Relaxed structures from a DFT study of Mo on Ni's site at the 1/2⟨110⟩ edge dislocation in Ni (Fm-3m)

They can include metastable forms and reference structures, such as a clean host or a free molecule. Learned potentials proposed many of the starting structures, and made any amorphous part.

The defect in the dipole's cell (MoNi743, net moment 474.6 μB), relaxed in RPBE with the first 506 atoms held:
744
Lattice="39.1815 0 0 0.065 24.6281 2.177 0 0 8.7077" pbc="T T T"
Ni 5.108 1.244 0.644
Ni 7.734 1.296 0.631
Ni 10.379 1.299 0.629
Ni 13.014 1.258 0.639
Ni 28.683 6.847 0.636
Ni 23.668 6.92 0.636
Ni 26.174 6.865 0.636
Ni 31.193 6.863 0.636
Ni 33.701 6.915 0.635
Ni 21.172 7.009 0.636
Ni 36.202 7.001 0.634
Ni 18.698 7.128 0.649
Ni 38.684 7.111 0.64
Ni 33.866 0.796 0.716
Ni 36.464 0.9 0.699
Ni 39.068 1.021 0.682
Ni 2.495 1.144 0.663
Ni 15.633 1.165 0.658
Ni 1.95 7.242 0.672
Ni 16.267 7.271 0.694
Ni 4.35 7.377 0.751
Ni 13.881 7.39 0.792
Ni 6.726 7.414 0.866
Ni 9.112 7.386 0.933
Ni 11.504 7.396 0.901
Ni 17.029 3.124 1.344
Ni 3.725 3.226 1.322
Ni 14.4 3.247 1.309
Ni 6.372 3.305 1.284
Ni 9.052 3.316 1.261
Ni 11.738 3.307 1.273
Ni 32.53 2.794 1.404
Ni 35.106 2.874 1.392
Ni 37.691 2.981 1.375
Ni 1.107 3.103 1.352
Ni 24.971 8.947 1.364
Ni 27.45 8.913 1.356
Ni 29.931 8.911 1.356
Ni 32.411 8.943 1.363
Ni 22.498 9.021 1.375
Ni 34.887 9.013 1.372
Ni 20.04 9.131 1.393
Ni 37.35 9.117 1.386
Ni 0.614 9.246 1.412
Ni 17.6 9.268 1.424
Ni 34.765 15.207 1.408
Ni 3.046 9.382 1.454
Ni 15.171 9.404 1.471
Ni 5.475 9.473 1.51
Ni 12.743 9.474 1.529
Ni 37.196 15.342 1.452
Ni 0.458 15.472 1.48
Ni 2.919 15.581 1.495
Ni 15.308 15.595 1.495
Ni 5.393 15.655 1.505
Ni 7.874 15.692 1.512
Ni 10.355 15.694 1.513
Ni 12.835 15.663 1.506
Ni 7.901 9.487 1.557
Ni 10.321 9.48 1.565
Ni 7.706 5.32 1.839
Ni 10.4 5.315 1.826
Ni 4.979 5.29 1.928
Ni 13.115 5.297 1.888
Ni 18.449 5.08 2.047
Ni 2.304 5.186 2.016
Ni 15.824 5.208 1.991
Ni 26.131 4.813 2.101
Ni 28.675 4.793 2.104
Ni 31.219 4.811 2.102
Ni 23.583 4.872 2.093
Ni 33.765 4.868 2.095
Ni 21.026 4.964 2.076
Ni 36.318 4.956 2.081
Ni 38.884 5.065 2.058
Ni 31.156 10.986 2.083
Ni 33.618 11.035 2.101
Ni 36.073 11.129 2.122
Ni 38.519 11.255 2.146
Ni 6.521 23.87 2.143
Ni 9.123 23.899 2.14
Ni 11.729 23.88 2.143
Ni 1.777 11.389 2.175
Ni 16.441 11.41 2.183
Ni 4.22 11.498 2.208
Ni 13.998 11.509 2.219
Ni 6.668 11.551 2.242
Ni 35.863 17.345 2.189
Ni 38.304 17.478 2.225
Ni 1.602 17.592 2.234
Ni 4.101 17.68 2.233
Ni 6.608 17.737 2.232
Ni 11.627 17.743 2.233
Ni 14.134 17.693 2.233
Ni 9.118 17.758 2.233
Ni 35.293 23.446 2.207
Ni 37.903 23.568 2.189
Ni 1.325 23.69 2.171
Ni 3.924 23.797 2.155
Ni 14.329 23.814 2.152
Ni 9.111 11.559 2.261
Ni 11.552 11.55 2.251
Ni 1.19 1.083 2.85
Ni 3.801 1.199 2.83
Ni 14.324 1.217 2.825
Ni 6.419 1.277 2.813
Ni 9.055 1.302 2.806
Ni 11.7 1.285 2.81
Ni 29.938 6.85 2.813
Ni 24.92 6.888 2.813
Ni 27.428 6.852 2.813
Ni 32.447 6.885 2.813
Ni 22.418 6.961 2.812
Ni 34.953 6.954 2.812
Ni 19.931 7.065 2.817
Ni 37.446 7.053 2.812
Ni 0.732 7.174 2.829
Ni 17.476 7.196 2.843
Ni 34.812 13.142 2.85
Ni 35.164 0.845 2.885
Ni 37.765 0.959 2.868
Ni 3.156 7.313 2.882
Ni 15.07 7.342 2.914
Ni 37.253 13.266 2.881
Ni 0.512 13.399 2.909
Ni 2.961 13.516 2.931
Ni 15.26 13.531 2.935
Ni 5.305 19.762 2.947
Ni 7.85 19.805 2.942
Ni 10.393 19.809 2.942
Ni 12.938 19.773 2.947
Ni 5.539 7.412 2.986
Ni 12.693 7.405 3.028
Ni 5.42 13.593 2.951
Ni 7.882 13.627 2.967
Ni 10.342 13.628 2.97
Ni 12.802 13.6 2.956
Ni 36.792 19.465 3.01
Ni 0.195 19.583 2.977
Ni 2.755 19.685 2.958
Ni 7.917 7.398 3.088
Ni 10.31 7.385 3.107
Ni 7.709 3.316 3.446
Ni 10.396 3.313 3.439
Ni 38.988 3.041 3.541
Ni 18.335 3.058 3.535
Ni 2.413 3.166 3.515
Ni 15.718 3.189 3.505
Ni 5.044 3.275 3.48
Ni 13.074 3.287 3.467
Ni 26.21 8.926 3.536
Ni 28.69 8.908 3.532
Ni 31.171 8.923 3.536
Ni 23.733 8.979 3.546
Ni 33.65 8.973 3.544
Ni 31.243 2.767 3.585
Ni 33.817 2.83 3.576
Ni 36.397 2.925 3.561
Ni 21.267 9.072 3.56
Ni 36.121 9.061 3.555
Ni 18.818 9.197 3.583
Ni 38.576 9.179 3.574
Ni 1.832 9.315 3.608
Ni 16.385 9.34 3.623
Ni 35.98 15.273 3.609
Ni 38.416 15.409 3.645
Ni 3.975 21.765 3.647
Ni 6.55 21.832 3.638
Ni 11.697 21.841 3.638
Ni 14.274 21.78 3.647
Ni 9.123 21.859 3.636
Ni 4.26 9.437 3.658
Ni 13.957 9.45 3.677
Ni 6.689 9.487 3.714
Ni 9.111 9.482 3.743
Ni 11.531 9.481 3.729
Ni 1.686 15.53 3.666
Ni 4.155 15.623 3.677
Ni 14.072 15.634 3.678
Ni 6.633 15.678 3.686
Ni 9.115 15.697 3.69
Ni 11.595 15.683 3.687
Ni 35.373 21.423 3.711
Ni 37.983 21.548 3.684
Ni 1.394 21.666 3.663
Ni 9.055 5.318 4.001
Ni 11.751 5.312 4.023
Ni 6.346 5.315 4.052
Ni 14.48 5.262 4.12
Ni 19.742 5.019 4.241
Ni 37.598 5.008 4.248
Ni 0.997 5.125 4.218
Ni 17.145 5.144 4.201
Ni 3.63 5.245 4.156
Ni 24.858 4.838 4.275
Ni 27.404 4.798 4.28
Ni 29.947 4.797 4.28
Ni 32.491 4.835 4.277
Ni 22.306 4.915 4.263
Ni 35.04 4.909 4.266
Ni 32.387 11.005 4.269
Ni 34.847 11.077 4.288
Ni 37.297 11.19 4.31
Ni 0.557 11.322 4.337
Ni 17.661 11.343 4.344
Ni 34.66 17.274 4.329
Ni 2.625 23.747 4.339
Ni 5.222 23.839 4.325
Ni 15.63 23.765 4.337
Ni 7.821 23.89 4.318
Ni 10.426 23.895 4.318
Ni 13.029 23.852 4.323
Ni 2.998 11.449 4.368
Ni 5.444 11.532 4.402
Ni 12.774 11.536 4.413
Ni 15.22 11.467 4.377
Ni 7.89 11.559 4.431
Ni 10.331 11.557 4.436
Ni 37.078 17.414 4.389
Ni 0.359 17.538 4.409
Ni 2.849 17.64 4.411
Ni 5.354 17.713 4.409
Ni 12.881 17.723 4.41
Ni 7.863 17.752 4.409
Ni 10.373 17.755 4.41
Ni 33.986 23.393 4.394
Ni 36.598 23.506 4.375
Ni 39.206 23.63 4.357
Ni 39.068 1.021 5.036
Ni 2.495 1.144 5.017
Ni 5.109 1.244 4.998
Ni 15.633 1.165 5.012
Ni 7.734 1.296 4.985
Ni 10.379 1.299 4.983
Ni 13.014 1.258 4.993
Ni 28.683 6.847 4.99
Ni 23.668 6.92 4.989
Ni 26.174 6.865 4.99
Ni 31.193 6.863 4.99
Ni 33.701 6.915 4.989
Ni 21.172 7.009 4.99
Ni 36.202 7.001 4.988
Ni 18.698 7.128 5.003
Ni 38.684 7.111 4.994
Ni 1.95 7.242 5.026
Ni 16.267 7.271 5.048
Ni 33.589 13.097 5.01
Ni 36.033 13.2 5.043
Ni 33.866 0.796 5.069
Ni 36.464 0.9 5.053
Ni 4.35 7.376 5.105
Ni 13.881 7.39 5.146
Ni 38.473 13.333 5.073
Ni 1.735 13.461 5.097
Ni 16.486 13.479 5.1
Ni 4.189 13.56 5.118
Ni 6.651 13.615 5.137
Ni 9.112 13.63 5.148
Ni 11.572 13.618 5.142
Ni 14.032 13.571 5.123
Ni 1.477 19.636 5.143
Ni 4.031 19.727 5.128
Ni 14.212 19.741 5.128
Ni 6.578 19.788 5.12
Ni 9.122 19.812 5.119
Ni 11.665 19.796 5.121
Ni 6.726 7.414 5.22
Ni 35.48 19.403 5.214
Ni 38.089 19.525 5.168
Ni 9.112 7.386 5.287
Ni 11.504 7.395 5.255
Ni 6.372 3.305 5.638
Ni 9.051 3.316 5.615
Ni 11.738 3.307 5.626
Ni 35.106 2.874 5.746
Ni 37.691 2.981 5.728
Ni 1.107 3.103 5.706
Ni 17.029 3.124 5.698
Ni 3.725 3.226 5.675
Ni 14.4 3.247 5.663
Ni 24.971 8.947 5.717
Ni 27.45 8.913 5.71
Ni 29.931 8.911 5.71
Ni 32.411 8.943 5.716
Ni 22.498 9.021 5.729
Ni 34.887 9.013 5.726
Ni 20.04 9.131 5.746
Ni 37.35 9.117 5.739
Ni 32.53 2.794 5.758
Ni 0.614 9.246 5.765
Ni 17.6 9.268 5.778
Ni 3.046 9.382 5.808
Ni 15.171 9.404 5.825
Ni 34.765 15.207 5.761
Ni 37.196 15.342 5.806
Ni 0.458 15.472 5.834
Ni 2.919 15.581 5.849
Ni 15.308 15.595 5.849
Ni 0.1 21.609 5.85
Ni 2.686 21.719 5.832
Ni 5.263 21.803 5.819
Ni 12.985 21.815 5.818
Ni 7.837 21.851 5.813
Ni 10.41 21.855 5.814
Ni 5.475 9.473 5.864
Ni 7.901 9.487 5.911
Ni 10.321 9.48 5.919
Ni 12.743 9.474 5.883
Ni 5.393 15.655 5.858
Ni 7.874 15.692 5.866
Ni 10.355 15.694 5.867
Ni 12.835 15.663 5.86
Ni 36.681 21.485 5.874
Ni 7.706 5.32 6.193
Ni 10.4 5.315 6.18
Ni 13.115 5.297 6.241
Ni 15.824 5.208 6.345
Ni 4.98 5.29 6.282
Ni 23.583 4.872 6.447
Ni 33.765 4.868 6.449
Ni 21.026 4.964 6.43
Ni 36.318 4.956 6.435
Ni 18.449 5.08 6.401
Ni 38.884 5.065 6.412
Ni 2.304 5.186 6.37
Ni 31.156 10.986 6.437
Ni 26.131 4.813 6.455
Ni 28.675 4.793 6.458
Ni 31.219 4.811 6.456
Ni 33.618 11.035 6.455
Ni 36.073 11.129 6.476
Ni 38.519 11.255 6.5
Ni 1.777 11.389 6.529
Ni 16.441 11.41 6.537
Ni 35.863 17.345 6.543
Ni 37.903 23.568 6.542
Ni 1.325 23.69 6.525
Ni 3.924 23.797 6.508
Ni 14.329 23.814 6.506
Ni 6.521 23.87 6.497
Ni 9.123 23.899 6.494
Ni 11.729 23.88 6.496
Ni 4.22 11.498 6.562
Ni 13.998 11.509 6.572
Ni 6.668 11.551 6.596
Ni 9.111 11.559 6.614
Ni 11.552 11.55 6.605
Ni 38.304 17.478 6.579
Ni 1.602 17.592 6.588
Ni 4.101 17.68 6.587
Ni 6.608 17.737 6.586
Ni 11.627 17.743 6.587
Ni 14.134 17.693 6.587
Ni 9.118 17.758 6.587
Ni 35.293 23.446 6.561
Ni 35.164 0.845 7.239
Ni 37.765 0.959 7.222
Ni 1.19 1.083 7.204
Ni 3.801 1.199 7.184
Ni 14.324 1.217 7.179
Ni 6.419 1.277 7.167
Ni 9.056 1.302 7.16
Ni 11.699 1.285 7.164
Ni 29.938 6.85 7.167
Ni 24.92 6.888 7.167
Ni 27.428 6.852 7.167
Ni 32.447 6.885 7.167
Ni 22.418 6.961 7.166
Ni 34.953 6.954 7.166
Ni 19.931 7.065 7.171
Ni 37.446 7.053 7.167
Ni 0.732 7.174 7.183
Ni 17.476 7.196 7.197
Ni 3.156 7.313 7.236
Ni 34.812 13.142 7.204
Ni 37.253 13.266 7.235
Ni 15.07 7.342 7.268
Ni 5.539 7.412 7.34
Ni 0.512 13.399 7.263
Ni 2.961 13.516 7.285
Ni 15.26 13.531 7.289
Ni 5.42 13.593 7.305
Ni 7.882 13.627 7.321
Ni 10.342 13.628 7.324
Ni 12.802 13.6 7.31
Ni 0.195 19.583 7.331
Ni 2.755 19.685 7.312
Ni 5.305 19.762 7.3
Ni 7.85 19.805 7.296
Ni 10.393 19.809 7.296
Ni 12.938 19.773 7.301
Ni 7.917 7.398 7.442
Ni 12.694 7.405 7.382
Ni 36.792 19.465 7.364
Ni 10.31 7.385 7.461
Ni 5.044 3.275 7.834
Ni 7.709 3.316 7.8
Ni 10.396 3.314 7.793
Ni 13.074 3.287 7.821
Ni 31.243 2.767 7.939
Ni 33.817 2.83 7.93
Ni 36.397 2.925 7.915
Ni 38.988 3.041 7.895
Ni 18.335 3.058 7.889
Ni 2.413 3.167 7.869
Ni 15.718 3.19 7.859
Ni 26.21 8.926 7.89
Ni 28.69 8.908 7.886
Ni 31.171 8.923 7.89
Ni 23.733 8.979 7.9
Ni 33.65 8.973 7.898
Ni 21.267 9.072 7.914
Ni 36.121 9.061 7.909
Ni 18.818 9.197 7.937
Ni 38.576 9.179 7.928
Ni 1.832 9.315 7.962
Ni 16.385 9.34 7.977
Ni 4.26 9.437 8.012
Ni 13.957 9.45 8.031
Ni 35.98 15.273 7.963
Ni 38.416 15.409 7.999
Ni 1.686 15.53 8.02
Ni 4.155 15.623 8.031
Ni 14.072 15.634 8.032
Ni 6.633 15.678 8.04
Ni 9.115 15.697 8.045
Ni 11.595 15.683 8.042
Ni 37.984 21.548 8.038
Ni 1.394 21.666 8.017
Ni 3.975 21.765 8.001
Ni 6.55 21.832 7.992
Ni 11.697 21.841 7.992
Ni 14.274 21.78 8.001
Ni 9.123 21.859 7.99
Ni 6.689 9.487 8.068
Ni 9.111 9.482 8.098
Ni 11.531 9.481 8.083
Ni 35.373 21.423 8.065
Ni 6.346 5.315 8.406
Ni 9.054 5.318 8.355
Ni 11.751 5.312 8.377
Ni 3.63 5.245 8.51
Ni 14.48 5.262 8.474
Ni 24.858 4.838 8.629
Ni 27.404 4.798 8.634
Ni 29.947 4.797 8.635
Ni 32.491 4.835 8.631
Ni 22.306 4.915 8.617
Ni 35.04 4.909 8.62
Ni 19.742 5.019 8.595
Ni 37.598 5.008 8.602
Ni 0.997 5.125 8.572
Ni 17.145 5.144 8.556
Ni 32.387 11.005 8.623
Ni 34.847 11.077 8.642
Ni 37.297 11.19 8.664
Ni 0.557 11.322 8.691
Ni 17.661 11.343 8.698
Ni 2.998 11.449 8.722
Ni 15.22 11.467 8.731
Ni 34.66 17.274 8.683
Ni 37.078 17.414 8.743
Ni 33.986 23.393 8.749
Ni 36.598 23.506 8.729
Ni 39.206 23.63 8.711
Ni 2.625 23.747 8.694
Ni 5.222 23.839 8.679
Ni 15.63 23.765 8.691
Ni 7.821 23.89 8.672
Ni 10.426 23.895 8.672
Ni 13.029 23.852 8.677
Ni 5.444 11.532 8.757
Ni 12.774 11.536 8.767
Ni 7.89 11.559 8.785
Ni 10.331 11.557 8.79
Ni 0.359 17.538 8.763
Ni 2.85 17.64 8.765
Ni 5.354 17.713 8.763
Ni 12.881 17.723 8.764
Ni 7.863 17.752 8.763
Ni 10.373 17.755 8.764
Ni 33.589 13.097 9.364
Ni 36.033 13.2 9.397
Ni 38.473 13.333 9.427
Ni 1.735 13.461 9.452
Ni 16.486 13.479 9.454
Ni 4.189 13.56 9.472
Ni 6.651 13.615 9.491
Ni 9.112 13.63 9.502
Ni 11.572 13.618 9.496
Ni 14.032 13.571 9.477
Ni 38.089 19.525 9.522
Ni 1.477 19.636 9.497
Ni 4.031 19.727 9.482
Ni 14.212 19.741 9.482
Ni 6.578 19.788 9.475
Ni 9.121 19.812 9.473
Ni 11.665 19.796 9.475
Ni 35.48 19.403 9.569
Ni 36.681 21.485 10.228
Ni 0.1 21.609 10.204
Ni 2.686 21.719 10.186
Ni 5.263 21.803 10.173
Ni 12.985 21.815 10.173
Ni 7.837 21.851 10.168
Ni 10.41 21.855 10.168
Ni 26.063 0.734 0.722
Ni 28.674 0.716 0.731
Ni 31.271 0.73 0.726
Ni 23.46 0.804 0.712
Ni 20.853 0.916 0.699
Ni 18.247 1.039 0.678
Ni 25.066 15.122 1.347
Ni 24.807 2.797 1.402
Ni 27.382 2.754 1.408
Ni 29.957 2.753 1.409
Ni 22.227 2.882 1.389
Ni 19.636 2.994 1.37
Ni 32.335 15.126 1.351
Ni 22.634 15.2 1.402
Ni 20.207 15.352 1.45
Ni 17.766 15.489 1.479
Ni 28.698 17.222 1.928
Ni 26.304 17.218 1.972
Ni 31.088 17.191 1.991
Ni 23.775 11.039 2.103
Ni 26.235 10.989 2.083
Ni 28.695 10.975 2.074
Ni 21.321 11.138 2.126
Ni 23.912 17.19 2.103
Ni 33.466 17.216 2.103
Ni 18.879 11.272 2.152
Ni 21.534 17.347 2.184
Ni 19.103 17.493 2.223
Ni 16.629 17.608 2.233
Ni 27.43 23.331 2.245
Ni 30.056 23.31 2.238
Ni 24.775 23.363 2.227
Ni 32.681 23.353 2.228
Ni 22.142 23.47 2.212
Ni 19.539 23.583 2.187
Ni 16.93 23.709 2.169
Ni 16.941 1.103 2.846
Ni 29.919 13.046 2.788
Ni 25.034 13.069 2.815
Ni 27.477 13.051 2.787
Ni 32.365 13.067 2.815
Ni 27.363 0.713 2.902
Ni 29.972 0.715 2.907
Ni 24.761 0.764 2.892
Ni 32.569 0.758 2.899
Ni 22.16 0.852 2.882
Ni 19.552 0.974 2.866
Ni 22.586 13.144 2.851
Ni 20.148 13.277 2.882
Ni 17.708 13.417 2.911
Ni 20.633 19.477 3.011
Ni 18.047 19.6 2.979
Ni 15.487 19.701 2.959
Ni 23.284 19.346 3.1
Ni 34.151 19.347 3.077
Ni 26.053 19.307 3.213
Ni 28.741 19.292 3.213
Ni 31.436 19.287 3.178
Ni 26.277 15.126 3.497
Ni 28.698 15.125 3.476
Ni 31.12 15.116 3.502
Ni 28.669 2.746 3.586
Ni 23.518 2.835 3.574
Ni 26.095 2.77 3.583
Ni 20.934 2.934 3.557
Ni 23.851 15.142 3.565
Ni 33.55 15.156 3.557
Ni 21.424 15.279 3.606
Ni 18.99 15.424 3.643
Ni 16.539 15.546 3.665
Ni 32.742 21.321 3.747
Ni 22.063 21.431 3.716
Ni 19.451 21.563 3.685
Ni 16.856 21.684 3.663
Ni 24.711 21.327 3.752
Ni 27.406 21.303 3.786
Ni 30.08 21.291 3.779
Ni 27.5 17.226 4.112
Ni 29.897 17.21 4.126
Ni 25.115 17.198 4.2
Ni 32.277 17.188 4.222
Ni 25.005 11.008 4.269
Ni 27.465 10.979 4.253
Ni 29.925 10.976 4.253
Ni 22.546 11.082 4.291
Ni 20.099 11.203 4.314
Ni 22.736 17.274 4.326
Ni 20.329 17.426 4.388
Ni 17.872 17.554 4.408
Ni 15.384 17.655 4.41
Ni 26.091 23.325 4.404
Ni 28.738 23.309 4.42
Ni 31.371 23.325 4.412
Ni 23.462 23.398 4.389
Ni 20.844 23.518 4.376
Ni 18.234 23.648 4.355
Ni 18.248 1.038 5.033
Ni 28.699 13.045 4.959
Ni 23.81 13.095 5.014
Ni 26.256 13.056 4.975
Ni 31.141 13.051 4.976
Ni 21.366 13.208 5.043
Ni 26.061 0.732 5.077
Ni 28.666 0.706 5.081
Ni 31.271 0.73 5.081
Ni 23.461 0.802 5.066
Ni 20.859 0.91 5.051
Ni 18.929 13.349 5.074
Ni 16.766 19.654 5.144
Ni 21.93 19.41 5.226
Ni 19.338 19.541 5.172
Ni 24.662 19.311 5.323
Ni 32.797 19.306 5.306
Ni 27.428 19.292 5.399
Ni 30.08 19.286 5.386
Ni 22.227 2.881 5.743
Ni 19.637 2.994 5.724
Ni 25.067 15.131 5.703
Ni 27.492 15.122 5.656
Ni 29.91 15.118 5.66
Ni 32.335 15.126 5.705
Ni 24.807 2.797 5.756
Ni 27.382 2.753 5.761
Ni 29.956 2.752 5.763
Ni 22.636 15.21 5.76
Ni 20.209 15.353 5.804
Ni 17.767 15.489 5.833
Ni 15.563 21.736 5.831
Ni 26.049 21.297 5.936
Ni 31.414 21.297 5.942
Ni 23.386 21.366 5.904
Ni 34.061 21.365 5.905
Ni 20.756 21.497 5.877
Ni 18.152 21.626 5.851
Ni 28.741 21.296 5.965
Ni 26.315 17.203 6.314
Ni 28.702 17.22 6.285
Ni 31.09 17.192 6.344
Ni 26.235 10.988 6.436
Ni 28.695 10.973 6.428
Ni 23.932 17.218 6.433
Ni 23.775 11.039 6.457
Ni 21.321 11.138 6.479
Ni 18.879 11.272 6.505
Ni 33.466 17.216 6.457
Ni 21.544 17.352 6.542
Ni 19.539 23.583 6.543
Ni 16.931 23.709 6.523
Ni 19.107 17.493 6.579
Ni 16.631 17.608 6.587
Ni 27.406 23.308 6.589
Ni 30.056 23.311 6.595
Ni 24.776 23.365 6.566
Ni 32.681 23.352 6.581
Ni 22.157 23.453 6.56
Ni 27.481 13.041 7.139
Ni 29.92 13.045 7.142
Ni 24.761 0.763 7.25
Ni 22.16 0.853 7.236
Ni 19.554 0.973 7.218
Ni 16.941 1.103 7.2
Ni 22.585 13.144 7.204
Ni 25.034 13.067 7.168
Ni 32.365 13.067 7.169
Ni 20.146 13.275 7.235
Ni 27.365 0.715 7.257
Ni 29.969 0.713 7.258
Ni 32.569 0.758 7.253
Ni 17.708 13.417 7.265
Ni 18.048 19.6 7.333
Ni 15.487 19.701 7.311
Ni 34.152 19.347 7.429
Ni 23.306 19.352 7.444
Ni 20.638 19.476 7.377
Ni 26.03 19.288 7.528
Ni 31.436 19.288 7.532
Ni 28.745 19.287 7.581
Ni 26.288 15.102 7.847
Ni 28.702 15.122 7.83
Ni 28.67 2.748 7.939
Ni 23.518 2.836 7.927
Ni 26.095 2.771 7.936
Ni 20.933 2.936 7.911
Ni 31.122 15.116 7.856
Ni 23.848 15.151 7.907
Ni 33.55 15.157 7.911
Ni 21.419 15.274 7.959
Ni 18.989 15.424 7.997
Ni 16.539 15.546 8.019
Ni 19.452 21.563 8.041
Ni 16.856 21.684 8.017
Ni 24.715 21.33 8.103
Ni 27.392 21.292 8.129
Ni 30.079 21.291 8.135
Ni 32.743 21.321 8.1
Ni 22.068 21.43 8.064
Ni 25.121 17.174 8.529
Ni 27.499 17.215 8.468
Ni 29.896 17.208 8.48
Ni 25.005 11.008 8.623
Ni 27.465 10.976 8.607
Ni 29.925 10.977 8.608
Ni 22.546 11.082 8.645
Ni 32.277 17.189 8.577
Ni 20.098 11.202 8.669
Ni 22.741 17.268 8.675
Ni 20.332 17.427 8.742
Ni 23.465 23.401 8.747
Ni 20.848 23.516 8.727
Ni 18.234 23.647 8.709
Ni 17.872 17.554 8.761
Ni 15.383 17.654 8.764
Ni 26.091 23.331 8.763
Ni 28.73 23.304 8.769
Ni 31.371 23.324 8.766
Ni 28.698 13.046 9.314
Ni 26.257 13.052 9.329
Ni 31.141 13.051 9.33
Ni 23.81 13.097 9.363
Ni 21.365 13.204 9.397
Ni 18.928 13.349 9.428
Ni 19.326 19.54 9.524
Ni 16.761 19.654 9.498
Ni 21.964 19.413 9.58
Mo 24.696 19.294 9.7
Ni 27.395 19.296 9.743
Ni 30.098 19.285 9.738
Ni 32.805 19.307 9.658
Ni 27.488 15.127 10.01
Ni 29.908 15.118 10.015
Ni 20.757 21.496 10.229
Ni 18.151 21.626 10.205
Ni 15.563 21.736 10.185
Ni 26.057 21.313 10.305
Ni 28.738 21.294 10.313
Ni 31.417 21.297 10.297
Ni 23.383 21.376 10.262
Ni 34.062 21.366 10.259
